Relaxed structures from a DFT study of an adlayer of EtCp on Ni/Si-terminated NiSi(010) (axes b < a < c)

They can include metastable forms and reference structures, such as a clean host or a free molecule. Learned potentials proposed many of the starting structures, and made any amorphous part.

A slab (C14H18Ni60Si60), relaxed in rev-vdW-DF2 with the first 48 atoms held:
152
Lattice="15.2252 0 0 -4.7476 11.3801 0 0 0 27.5" pbc="T T F"
Ni 6.304 1.151 6
Ni 13.917 1.151 6
Ni 0.941 2.584 6
Ni 8.554 2.584 6
Si 3.21 2.788 6
Si 10.822 2.788 6
Si -1.292 3.429 6
Si 6.32 3.429 6
Ni 2.184 4.944 6
Ni 9.797 4.944 6
Ni 4.434 6.378 6
Ni 12.046 6.378 6
Si -0.91 6.582 6
Si 6.702 6.582 6
Si 2.2 7.222 6
Si 9.813 7.222 6
Ni -1.936 8.738 6
Ni 5.677 8.738 6
Ni 0.314 10.171 6
Ni 7.926 10.171 6
Si 2.582 10.375 6
Si 10.195 10.375 6
Si -1.92 11.015 6
Si 5.693 11.015 6
Si 4.785 0.365 7.682
Si 12.397 0.365 7.682
Si 0.283 1.005 7.682
Si 7.895 1.005 7.682
Ni 2.552 1.209 7.682
Ni 10.164 1.209 7.682
Ni 4.801 2.643 7.682
Ni 12.414 2.643 7.682
Si 0.665 4.158 7.682
Si 8.277 4.158 7.682
Si 3.775 4.798 7.682
Si 11.388 4.798 7.682
Ni -1.569 5.003 7.682
Ni 6.044 5.003 7.682
Ni 0.681 6.436 7.682
Ni 8.294 6.436 7.682
Si 4.157 7.952 7.682
Si 11.77 7.952 7.682
Si -0.345 8.592 7.682
Si 7.268 8.592 7.682
Ni 1.924 8.796 7.682
Ni 9.537 8.796 7.682
Ni -3.439 10.229 7.682
Ni 4.174 10.229 7.682
Si 6.592 6.669 9.216
Si 9.904 7.144 9.238
Si 3.188 2.814 9.325
Si 6.386 3.33 9.254
Ni 12.078 6.342 9.344
Ni 5.615 8.782 9.346
Si 10.141 10.457 9.268
Si -1.857 10.953 9.303
Ni 6.341 1.089 9.394
Ni 13.866 1.172 9.397
Ni 8.596 2.534 9.353
Ni 0.911 2.599 9.389
Si 10.87 2.779 9.402
Si -1.334 3.429 9.374
Ni 2.148 4.948 9.379
Ni 9.822 4.882 9.38
Ni 4.361 6.39 9.356
Si -0.873 6.554 9.386
Si 2.143 7.239 9.407
Ni -1.907 8.673 9.417
Ni 0.342 10.131 9.403
Ni 7.857 10.228 9.393
Si 2.604 10.329 9.39
Si 5.66 11.069 9.377
Ni 6.066 4.983 10.738
Ni 8.245 6.441 10.695
Ni 9.528 8.803 10.727
Ni 2.598 1.183 10.9
Si 7.286 8.525 10.917
Ni -3.448 10.198 10.869
Si 0.338 0.931 10.97
Ni 4.848 2.648 10.954
Si 8.246 4.115 10.989
Si 3.812 4.747 10.981
Ni -1.573 4.982 11.044
Si 11.662 7.905 11.037
Si 4.812 0.402 11.054
Si 7.939 1.071 11.143
Ni 10.199 1.229 11.1
Si 0.641 4.165 11.115
Si 4.205 7.964 11.107
Si -0.323 8.557 11.135
Ni 4.187 10.253 11.076
Si 12.34 0.402 11.165
Ni 12.344 2.709 11.197
Si 11.377 5.006 11.159
Ni 0.63 6.43 11.18
Ni 1.961 8.742 11.187
Ni 13.992 1.002 12.53
Ni 1.009 2.446 12.487
Ni 9.48 5.213 12.482
Ni 4.626 6.22 12.509
Ni -2.068 8.739 12.503
Ni 8.006 9.985 12.497
Si 6.314 3.671 12.597
Ni 2.262 4.794 12.569
Si 6.948 6.441 12.625
Si 2.431 7.004 12.646
Si 9.512 7.527 12.615
Ni 5.829 8.529 12.573
Ni 0.243 10.208 12.572
Si 10.273 10.328 12.62
Si -1.926 11.016 12.596
Ni 6.276 1.304 12.716
Si 3.274 2.74 12.661
Si -1.159 3.28 12.683
Si -1.227 6.562 12.737
Si 2.517 10.491 12.663
Si 5.744 10.82 12.743
Ni 8.569 2.695 12.822
Si 10.826 3.324 12.881
Ni 11.621 6.597 12.898
C 9.516 0.109 14.318
C 13.491 4.123 14.298
C -1.401 5.643 14.448
C 3.301 10.919 14.374
C 7.151 0.773 14.542
C 9.356 1.608 14.501
C 11.94 3.958 14.461
C 7.996 1.931 14.731
H 1.28 8.922 14.81
H 9.32 5.187 14.922
C 11.466 5.332 14.872
C 12.501 6.251 14.857
H 10.133 2.15 15.039
H 6.227 0.681 15.125
H -1.235 3.578 15.117
H 7.651 2.837 15.234
H -0.591 5.826 15.172
H 3.815 8.989 15.163
H 5.331 11.098 15.189
H 11.741 3.24 15.278
H -2.786 7.242 15.312
H 9.868 7.643 15.42
C 3.166 9.836 15.456
C 10.152 5.486 15.593
C 1.75 9.326 15.724
H 1.093 10.12 16.11
C 9.872 6.859 16.194
H 10.152 4.723 16.398
H 3.588 10.238 16.398
H 1.768 8.517 16.468
H 8.888 6.87 16.682
H 10.629 7.129 16.946

A slab (C14H18Ni60Si60), relaxed in rev-vdW-DF2 with the first 48 atoms held:
152
Lattice="15.2252 0 0 -4.7476 11.3801 0 0 0 27.5" pbc="T T F"
Ni 6.304 1.151 6
Ni 13.917 1.151 6
Ni 0.941 2.584 6
Ni 8.554 2.584 6
Si 3.21 2.788 6
Si 10.822 2.788 6
Si -1.292 3.429 6
Si 6.32 3.429 6
Ni 2.184 4.944 6
Ni 9.797 4.944 6
Ni 4.434 6.378 6
Ni 12.046 6.378 6
Si -0.91 6.582 6
Si 6.702 6.582 6
Si 2.2 7.222 6
Si 9.813 7.222 6
Ni -1.936 8.738 6
Ni 5.677 8.738 6
Ni 0.314 10.171 6
Ni 7.926 10.171 6
Si 2.582 10.375 6
Si 10.195 10.375 6
Si -1.92 11.015 6
Si 5.693 11.015 6
Si 4.785 0.365 7.682
Si 12.397 0.365 7.682
Si 0.283 1.005 7.682
Si 7.895 1.005 7.682
Ni 2.552 1.209 7.682
Ni 10.164 1.209 7.682
Ni 4.801 2.643 7.682
Ni 12.414 2.643 7.682
Si 0.665 4.158 7.682
Si 8.277 4.158 7.682
Si 3.775 4.798 7.682
Si 11.388 4.798 7.682
Ni -1.569 5.003 7.682
Ni 6.044 5.003 7.682
Ni 0.681 6.436 7.682
Ni 8.294 6.436 7.682
Si 4.157 7.952 7.682
Si 11.77 7.952 7.682
Si -0.345 8.592 7.682
Si 7.268 8.592 7.682
Ni 1.924 8.796 7.682
Ni 9.537 8.796 7.682
Ni -3.439 10.229 7.682
Ni 4.174 10.229 7.682
Si 3.078 2.865 9.235
Si 6.421 3.334 9.219
Si 6.635 6.67 9.229
Ni 8.595 2.535 9.342
Ni 4.378 6.414 9.331
Si 9.909 7.147 9.274
Si 10.156 10.418 9.308
Si -1.878 10.92 9.283
Ni 6.342 1.083 9.367
Ni 13.866 1.17 9.397
Ni 0.844 2.617 9.408
Si 10.878 2.768 9.407
Si -1.374 3.446 9.399
Ni 9.828 4.867 9.409
Ni 2.119 4.994 9.357
Ni 12.083 6.329 9.372
Si -0.865 6.544 9.396
Si 2.18 7.293 9.413
Ni -1.885 8.659 9.445
Ni 5.631 8.762 9.365
Ni 0.363 10.122 9.362
Ni 7.89 10.193 9.39
Si 2.632 10.333 9.415
Si 5.664 11.016 9.355
Ni 4.759 2.666 10.679
Ni 6.048 5 10.669
Ni 2.553 1.184 10.816
Ni 8.284 6.398 10.772
Si 4.733 0.393 10.919
Si 3.806 4.761 10.912
Si 7.316 8.502 10.94
Ni 9.565 8.759 10.853
Ni -3.445 10.21 10.921
Si 0.309 0.947 10.995
Ni 10.164 1.176 11.025
Si 8.149 4.101 11.009
Si 12.375 0.399 11.128
Ni -1.591 5.006 11.098
Ni 0.737 6.458 11.125
Si 4.244 7.943 11.124
Si 11.724 7.896 11.066
Si -0.204 8.622 11.14
Si 7.893 1.181 11.169
Si 0.636 4.194 11.153
Si 11.365 4.83 11.184
Ni 4.161 10.268 11.151
Ni 12.333 2.687 11.258
Ni 2.061 8.789 11.259
Ni -1.971 8.799 12.442
Ni 5.997 1.401 12.461
Ni 1.046 2.471 12.495
Ni 9.557 4.965 12.512
Ni 4.707 6.102 12.536
Ni 8.001 10.022 12.462
Ni 13.979 1.073 12.566
Si 3.385 2.654 12.579
Si 5.945 3.749 12.592
Ni 2.341 4.752 12.561
Si -1.028 6.693 12.637
Si 9.696 7.252 12.593
Ni 5.829 8.548 12.573
Ni 0.323 10.32 12.57
Si 10.231 10.383 12.612
Si -1.859 11.092 12.599
Si 10.428 2.741 12.72
Si 6.967 6.535 12.667
Si 2.525 6.974 12.665
Si 5.829 10.841 12.675
Si -1.151 3.355 12.783
Ni 11.888 6.383 12.832
Si 2.584 10.808 12.829
Ni 8.068 2.821 12.887
C 9.958 0.285 14.284
C -1.491 4.49 14.344
C 8.408 0.078 14.424
C 10.249 1.815 14.437
C 12.315 5.018 14.427
H 11.468 4.344 14.545
C -0.689 5.794 14.47
H 0.383 5.752 14.68
H 0.753 8.419 14.75
H 5.755 1.26 14.856
C 7.9 1.433 14.854
C 8.908 2.381 14.85
C 12.334 6.314 15.004
C -1.545 6.755 15.13
H 5.713 11.135 15.112
H 11.05 2.007 15.171
H -1.289 3.863 15.241
H 3.448 10.712 15.213
H 8.814 3.36 15.326
H -1.68 8.869 15.274
H 6.259 3.714 15.41
H 11.477 6.838 15.429
C 6.57 1.558 15.548
C -1.137 8.041 15.771
C 0.36 8.333 15.778
C 6.261 2.915 16.169
H 6.559 0.776 16.334
H 0.929 7.546 16.295
H 0.561 9.288 16.286
H 5.267 2.903 16.638
H -1.526 8.024 16.806
H 6.999 3.181 16.94

A slab (C21H27Ni60Si60), relaxed in rev-vdW-DF2 with the first 48 atoms held:
168
Lattice="15.2252 0 0 -4.7476 11.3801 0 0 0 27.5" pbc="T T F"
Ni 6.304 1.151 6
Ni 13.917 1.151 6
Ni 0.941 2.584 6
Ni 8.554 2.584 6
Si 3.21 2.788 6
Si 10.822 2.788 6
Si -1.292 3.429 6
Si 6.32 3.429 6
Ni 2.184 4.944 6
Ni 9.797 4.944 6
Ni 4.434 6.378 6
Ni 12.046 6.378 6
Si -0.91 6.582 6
Si 6.702 6.582 6
Si 2.2 7.222 6
Si 9.813 7.222 6
Ni -1.936 8.738 6
Ni 5.677 8.738 6
Ni 0.314 10.171 6
Ni 7.926 10.171 6
Si 2.582 10.375 6
Si 10.195 10.375 6
Si -1.92 11.015 6
Si 5.693 11.015 6
Si 4.785 0.365 7.682
Si 12.397 0.365 7.682
Si 0.283 1.005 7.682
Si 7.895 1.005 7.682
Ni 2.552 1.209 7.682
Ni 10.164 1.209 7.682
Ni 4.801 2.643 7.682
Ni 12.414 2.643 7.682
Si 0.665 4.158 7.682
Si 8.277 4.158 7.682
Si 3.775 4.798 7.682
Si 11.388 4.798 7.682
Ni -1.569 5.003 7.682
Ni 6.044 5.003 7.682
Ni 0.681 6.436 7.682
Ni 8.294 6.436 7.682
Si 4.157 7.952 7.682
Si 11.77 7.952 7.682
Si -0.345 8.592 7.682
Si 7.268 8.592 7.682
Ni 1.924 8.796 7.682
Ni 9.537 8.796 7.682
Ni -3.439 10.229 7.682
Ni 4.174 10.229 7.682
Si 10.774 2.863 9.245
Si 2.443 10.419 9.239
Si 5.8 10.94 9.222
Ni 8.517 2.614 9.317
Si -1.223 3.392 9.312
Si -0.927 6.59 9.343
Si 2.203 7.166 9.323
Ni 7.965 10.13 9.341
Ni 13.936 1.093 9.402
Ni 6.244 1.175 9.354
Ni 0.963 2.547 9.357
Si 3.241 2.764 9.377
Si 6.316 3.478 9.393
Ni 2.224 4.887 9.428
Ni 9.763 4.964 9.359
Ni 4.46 6.347 9.391
Ni 12.03 6.397 9.398
Si 6.737 6.556 9.401
Si 9.792 7.219 9.354
Ni -1.963 8.739 9.429
Ni 5.705 8.679 9.368
Ni 0.223 10.174 9.389
Si 10.241 10.365 9.397
Si -1.976 11.012 9.374
Ni 4.146 10.259 10.65
Ni 10.173 1.21 10.72
Ni 12.401 2.6 10.829
Si 7.93 0.999 10.903
Si 12.272 0.297 11.026
Ni 2.531 1.21 11.036
Si 11.436 4.721 10.95
Ni -1.538 4.965 10.982
Ni 0.686 6.42 10.996
Si 4.078 7.988 10.95
Ni 1.919 8.791 10.953
Ni 9.532 8.772 11.016
Si 0.275 1.044 11.141
Ni 4.867 2.615 11.073
Si 0.613 4.099 11.059
Si 8.348 4.154 11.094
Si 3.941 4.764 11.079
Ni 8.271 6.484 11.132
Si 11.749 7.99 11.123
Si -0.304 8.56 11.055
Si 4.752 0.326 11.181
Ni 6.183 5.002 11.212
Si 7.267 8.756 11.153
Ni -3.515 10.271 11.234
Ni 2.207 4.888 12.385
Ni 5.387 8.957 12.445
Ni 6.434 1.036 12.528
Ni 13.734 1.106 12.504
Ni 8.775 2.362 12.539
Ni 9.915 4.788 12.543
Ni 12.083 6.27 12.476
Ni 4.451 6.465 12.523
Si 2.747 10.387 12.482
Si 3.143 2.826 12.619
Si -1.401 3.369 12.623
Si -0.901 6.613 12.635
Si 2.229 7.144 12.637
Ni -1.889 8.749 12.642
Si 5.315 11.294 12.612
Si 11.024 2.78 12.681
Si 6.596 3.25 12.665
Si 9.92 7.068 12.656
Si 9.823 10.295 12.73
Si -1.872 11.031 12.74
Ni 0.796 2.573 12.812
Si 6.699 6.997 12.824
Ni 0.406 10.08 12.777
Ni 7.452 10.38 12.892
C 2.579 0.708 14.335
C 1.337 7.621 14.308
C 9.322 7.851 14.289
C 1.177 1.285 14.425
C 3.429 1.989 14.442
C -0.156 7.135 14.364
C 7.772 7.65 14.428
C 9.626 9.376 14.45
C -0.975 8.428 14.473
H 0.323 0.626 14.585
C 1.275 9.092 14.591
H 4.497 1.886 14.666
C -0.044 9.525 14.749
H 3.001 4.994 14.887
H 12.921 5.325 14.91
H 5.128 8.839 14.86
C 7.271 9.01 14.852
C 8.285 9.953 14.852
H -1.919 8.393 15.036
H 2.127 9.638 15.001
C 1.269 2.548 15.084
H 1.927 7.111 15.095
H 9.825 7.301 15.104
H 2.744 0.081 15.239
C 2.615 2.948 15.187
H 7.553 6.908 15.218
H 10.42 9.565 15.192
H 0.233 5.248 15.289
H -0.322 10.45 15.256
H 8.196 10.932 15.328
H 5.245 4.045 15.363
H 5.628 11.292 15.415
H 0.428 3.081 15.527
C -0.366 6.146 15.521
C 5.944 9.137 15.552
C 3.101 4.252 15.718
C -1.811 5.74 15.807
C 4.554 4.266 16.192
H -2.416 6.592 16.155
C 5.638 10.494 16.174
H 5.935 8.355 16.339
H 0.075 6.588 16.436
H 2.419 4.599 16.512
H -1.85 4.968 16.59
H 4.819 5.259 16.583
H 4.65 10.482 16.656
H 6.383 10.762 16.938
H 4.728 3.525 16.988

A slab (C21H27Ni60Si60), relaxed in rev-vdW-DF2 with the first 48 atoms held:
168
Lattice="15.2252 0 0 -4.7476 11.3801 0 0 0 27.5" pbc="T T F"
Ni 6.304 1.151 6
Ni 13.917 1.151 6
Ni 0.941 2.584 6
Ni 8.554 2.584 6
Si 3.21 2.788 6
Si 10.822 2.788 6
Si -1.292 3.429 6
Si 6.32 3.429 6
Ni 2.184 4.944 6
Ni 9.797 4.944 6
Ni 4.434 6.378 6
Ni 12.046 6.378 6
Si -0.91 6.582 6
Si 6.702 6.582 6
Si 2.2 7.222 6
Si 9.813 7.222 6
Ni -1.936 8.738 6
Ni 5.677 8.738 6
Ni 0.314 10.171 6
Ni 7.926 10.171 6
Si 2.582 10.375 6
Si 10.195 10.375 6
Si -1.92 11.015 6
Si 5.693 11.015 6
Si 4.785 0.365 7.682
Si 12.397 0.365 7.682
Si 0.283 1.005 7.682
Si 7.895 1.005 7.682
Ni 2.552 1.209 7.682
Ni 10.164 1.209 7.682
Ni 4.801 2.643 7.682
Ni 12.414 2.643 7.682
Si 0.665 4.158 7.682
Si 8.277 4.158 7.682
Si 3.775 4.798 7.682
Si 11.388 4.798 7.682
Ni -1.569 5.003 7.682
Ni 6.044 5.003 7.682
Ni 0.681 6.436 7.682
Ni 8.294 6.436 7.682
Si 4.157 7.952 7.682
Si 11.77 7.952 7.682
Si -0.345 8.592 7.682
Si 7.268 8.592 7.682
Ni 1.924 8.796 7.682
Ni 9.537 8.796 7.682
Ni -3.439 10.229 7.682
Ni 4.174 10.229 7.682
Si 10.775 2.862 9.245
Si 2.443 10.419 9.24
Si 5.8 10.94 9.222
Ni 8.518 2.614 9.316
Si -1.224 3.392 9.312
Si -0.926 6.589 9.343
Si 2.204 7.166 9.323
Ni 7.965 10.13 9.341
Ni 13.937 1.093 9.402
Ni 6.244 1.175 9.354
Ni 0.963 2.547 9.357
Si 3.241 2.765 9.377
Si 6.316 3.478 9.393
Ni 2.224 4.887 9.428
Ni 9.764 4.964 9.359
Ni 4.46 6.347 9.391
Ni 12.03 6.397 9.398
Si 6.737 6.556 9.402
Si 9.792 7.219 9.354
Ni -1.963 8.739 9.429
Ni 5.705 8.679 9.368
Ni 0.223 10.174 9.389
Si 10.241 10.366 9.397
Si -1.975 11.012 9.374
Ni 10.173 1.21 10.721
Ni 4.146 10.259 10.65
Ni 12.402 2.6 10.831
Si 7.931 1 10.903
Si 12.273 0.297 11.027
Ni 2.532 1.21 11.035
Si 11.437 4.722 10.951
Ni -1.538 4.965 10.983
Ni 0.686 6.42 10.996
Si 4.079 7.987 10.951
Ni 1.92 8.791 10.953
Ni 9.533 8.772 11.016
Si 0.277 1.044 11.14
Ni 4.866 2.615 11.073
Si 0.614 4.099 11.059
Si 8.348 4.154 11.093
Si 3.941 4.764 11.08
Ni 8.272 6.484 11.132
Si 11.749 7.99 11.123
Si -0.303 8.56 11.055
Si 4.752 0.326 11.181
Ni 6.184 5.002 11.21
Si 7.268 8.756 11.152
Ni -3.514 10.27 11.233
Ni 2.208 4.887 12.386
Ni 5.389 8.957 12.445
Ni 6.434 1.037 12.528
Ni 13.736 1.106 12.504
Ni 8.773 2.363 12.54
Ni 9.915 4.789 12.544
Ni 12.083 6.271 12.476
Ni 4.452 6.464 12.523
Si 2.747 10.389 12.482
Si 3.145 2.825 12.622
Si -1.397 3.368 12.622
Si -0.9 6.611 12.636
Si 2.23 7.143 12.637
Ni -1.888 8.748 12.642
Si 5.317 11.294 12.612
Si 11.022 2.779 12.681
Si 6.595 3.252 12.666
Si 9.921 7.069 12.657
Si 9.826 10.295 12.73
Si -1.872 11.03 12.739
Ni 0.797 2.572 12.811
Si 6.7 6.998 12.825
Ni 0.407 10.079 12.776
Ni 7.453 10.379 12.893
C 2.581 0.707 14.334
C 1.339 7.619 14.308
C 9.324 7.852 14.289
C 1.181 1.288 14.425
C 3.435 1.985 14.442
C -0.153 7.133 14.365
C 7.774 7.654 14.428
C 9.63 9.377 14.45
C -0.973 8.426 14.473
H 0.326 0.63 14.586
C 1.276 9.091 14.591
H 4.503 1.878 14.663
C -0.043 9.523 14.749
C 7.274 9.015 14.85
H 3.027 4.987 14.902
H 12.933 5.308 14.909
H 5.13 8.848 14.861
C 8.29 9.956 14.852
H -1.917 8.389 15.036
H 2.128 9.637 15
C 1.279 2.548 15.091
H 1.929 7.109 15.095
H 9.826 7.301 15.103
H 2.745 0.081 15.239
C 2.625 2.943 15.193
H 7.554 6.912 15.22
H 10.425 9.565 15.192
H 0.244 5.249 15.293
H -0.322 10.447 15.256
H 8.202 10.935 15.328
H 5.263 4.022 15.388
H 5.635 11.3 15.416
H 0.44 3.083 15.536
C -0.361 6.144 15.522
C 5.948 9.144 15.551
C 3.118 4.242 15.73
C -1.804 5.731 15.805
H -2.415 6.58 16.147
C 4.568 4.243 16.214
C 5.645 10.501 16.174
H 5.939 8.362 16.338
H 0.076 6.591 16.438
H 2.434 4.591 16.522
H -1.84 4.962 16.592
H 4.838 5.232 16.612
H 4.657 10.491 16.657
H 6.391 10.768 16.938
H 4.73 3.496 17.005

A slab (C21H27Ni60Si60), relaxed in rev-vdW-DF2 with the first 48 atoms held:
168
Lattice="15.2252 0 0 -4.7476 11.3801 0 0 0 27.5" pbc="T T F"
Ni 6.304 1.151 6
Ni 13.917 1.151 6
Ni 0.941 2.584 6
Ni 8.554 2.584 6
Si 3.21 2.788 6
Si 10.822 2.788 6
Si -1.292 3.429 6
Si 6.32 3.429 6
Ni 2.184 4.944 6
Ni 9.797 4.944 6
Ni 4.434 6.378 6
Ni 12.046 6.378 6
Si -0.91 6.582 6
Si 6.702 6.582 6
Si 2.2 7.222 6
Si 9.813 7.222 6
Ni -1.936 8.738 6
Ni 5.677 8.738 6
Ni 0.314 10.171 6
Ni 7.926 10.171 6
Si 2.582 10.375 6
Si 10.195 10.375 6
Si -1.92 11.015 6
Si 5.693 11.015 6
Si 4.785 0.365 7.682
Si 12.397 0.365 7.682
Si 0.283 1.005 7.682
Si 7.895 1.005 7.682
Ni 2.552 1.209 7.682
Ni 10.164 1.209 7.682
Ni 4.801 2.643 7.682
Ni 12.414 2.643 7.682
Si 0.665 4.158 7.682
Si 8.277 4.158 7.682
Si 3.775 4.798 7.682
Si 11.388 4.798 7.682
Ni -1.569 5.003 7.682
Ni 6.044 5.003 7.682
Ni 0.681 6.436 7.682
Ni 8.294 6.436 7.682
Si 4.157 7.952 7.682
Si 11.77 7.952 7.682
Si -0.345 8.592 7.682
Si 7.268 8.592 7.682
Ni 1.924 8.796 7.682
Ni 9.537 8.796 7.682
Ni -3.439 10.229 7.682
Ni 4.174 10.229 7.682
Si 10.075 10.446 9.222
Si -1.816 10.962 9.231
Ni 13.86 1.183 9.341
Si 3.186 2.845 9.289
Si 6.349 3.393 9.325
Si 6.689 6.584 9.347
Si 9.822 7.145 9.304
Ni -1.91 8.697 9.333
Ni 0.338 10.138 9.337
Ni 6.315 1.112 9.415
Ni 0.892 2.613 9.359
Ni 8.572 2.566 9.401
Si 10.847 2.766 9.374
Si -1.31 3.474 9.38
Ni 9.829 4.887 9.406
Ni 2.16 4.965 9.353
Ni 12.064 6.319 9.404
Ni 4.406 6.39 9.392
Si -0.885 6.564 9.399
Si 2.148 7.231 9.367
Ni 5.661 8.725 9.42
Ni 7.86 10.169 9.384
Si 2.608 10.367 9.381
Si 5.639 11.006 9.384
Ni -3.466 10.267 10.66
Ni 2.531 1.206 10.753
Si 11.771 8.012 10.903
Ni 9.55 8.796 10.879
Si 4.669 0.314 11.028
Si 0.239 0.934 10.995
Ni 4.788 2.613 10.963
Si 3.825 4.709 10.969
Ni 6.088 4.983 10.983
Ni 8.309 6.424 11.031
Si 4.065 8.008 11.048
Ni 1.881 8.809 11.037
Si 12.432 0.363 11.107
Si 7.91 0.985 11.107
Ni 10.19 1.18 11.08
Ni 12.441 2.618 11.066
Si 0.731 4.215 11.061
Si 8.283 4.178 11.054
Si 7.321 8.552 11.063
Si -0.387 8.764 11.146
Si 11.421 4.742 11.216
Ni -1.49 4.992 11.159
Ni 0.623 6.516 11.16
Ni 4.099 10.254 11.19
Ni 4.406 6.32 12.39
Si 10.003 7.13 12.423
Ni 6.186 1.107 12.495
Ni 1.1 2.405 12.489
Si -1.032 3.189 12.469
Ni 2.268 4.819 12.539
Ni 12.151 6.498 12.496
Ni 5.684 8.637 12.505
Ni -2.243 8.997 12.501
Ni 8.549 2.586 12.607
Si 6.341 3.383 12.607
Ni 8.097 10.103 12.644
Si 10.474 10.232 12.576
Si -2.227 11.315 12.635
Si 10.83 2.687 12.744
Si 3.318 2.781 12.719
Si 6.637 6.537 12.683
Si 2.288 7.106 12.672
Si 5.812 10.9 12.658
Ni 14.019 0.977 12.799
Ni 9.765 4.871 12.792
Si 2.277 10.341 12.758
Si -0.878 7.052 12.887
Ni -0.103 10.374 12.867
C 6.796 4.151 14.321
C 1.74 7.902 14.316
C 11.042 0.282 14.357
C 11.404 1.796 14.417
C 8.155 3.449 14.439
C 7.116 5.672 14.387
C 0.194 7.72 14.477
C 2.064 9.423 14.471
C 7.629 10.915 14.475
C 13.391 0.535 14.814
C 12.869 1.827 14.772
H 13.369 3.93 14.779
C 9.128 4.482 14.825
C 8.553 5.744 14.814
H 9.023 7.844 14.775
H -2.442 8.952 14.881
C -0.295 9.09 14.877
C 0.728 10.022 14.856
H 8.186 2.493 14.985
H 7.636 9.97 15.037
H 6.088 3.847 15.111
H 6.474 6.19 15.124
H 2.256 7.345 15.117
H 10.327 0.003 15.151
H 10.835 2.296 15.222
H 0.348 2.653 15.186
H 11.233 6.631 15.228
H 2.856 9.61 15.215
H 14.356 0.275 15.255
H 10.09 4.263 15.291
H -0.03 6.991 15.279
H 0.648 11.017 15.3
H 2.84 0.018 15.42
C 13.443 3.045 15.447
C 9.095 6.981 15.47
C -1.621 9.24 15.572
C -0.364 2.904 15.989
C 10.511 6.873 16.026
C -1.91 10.605 16.185
H 12.75 3.288 16.28
H 8.389 7.234 16.287
H -0.031 3.847 16.447
H -1.645 8.463 16.361
H 10.82 7.827 16.478
H -2.902 10.608 16.663
H -0.307 2.116 16.756
H 10.577 6.093 16.801
H -1.164 10.868 16.95
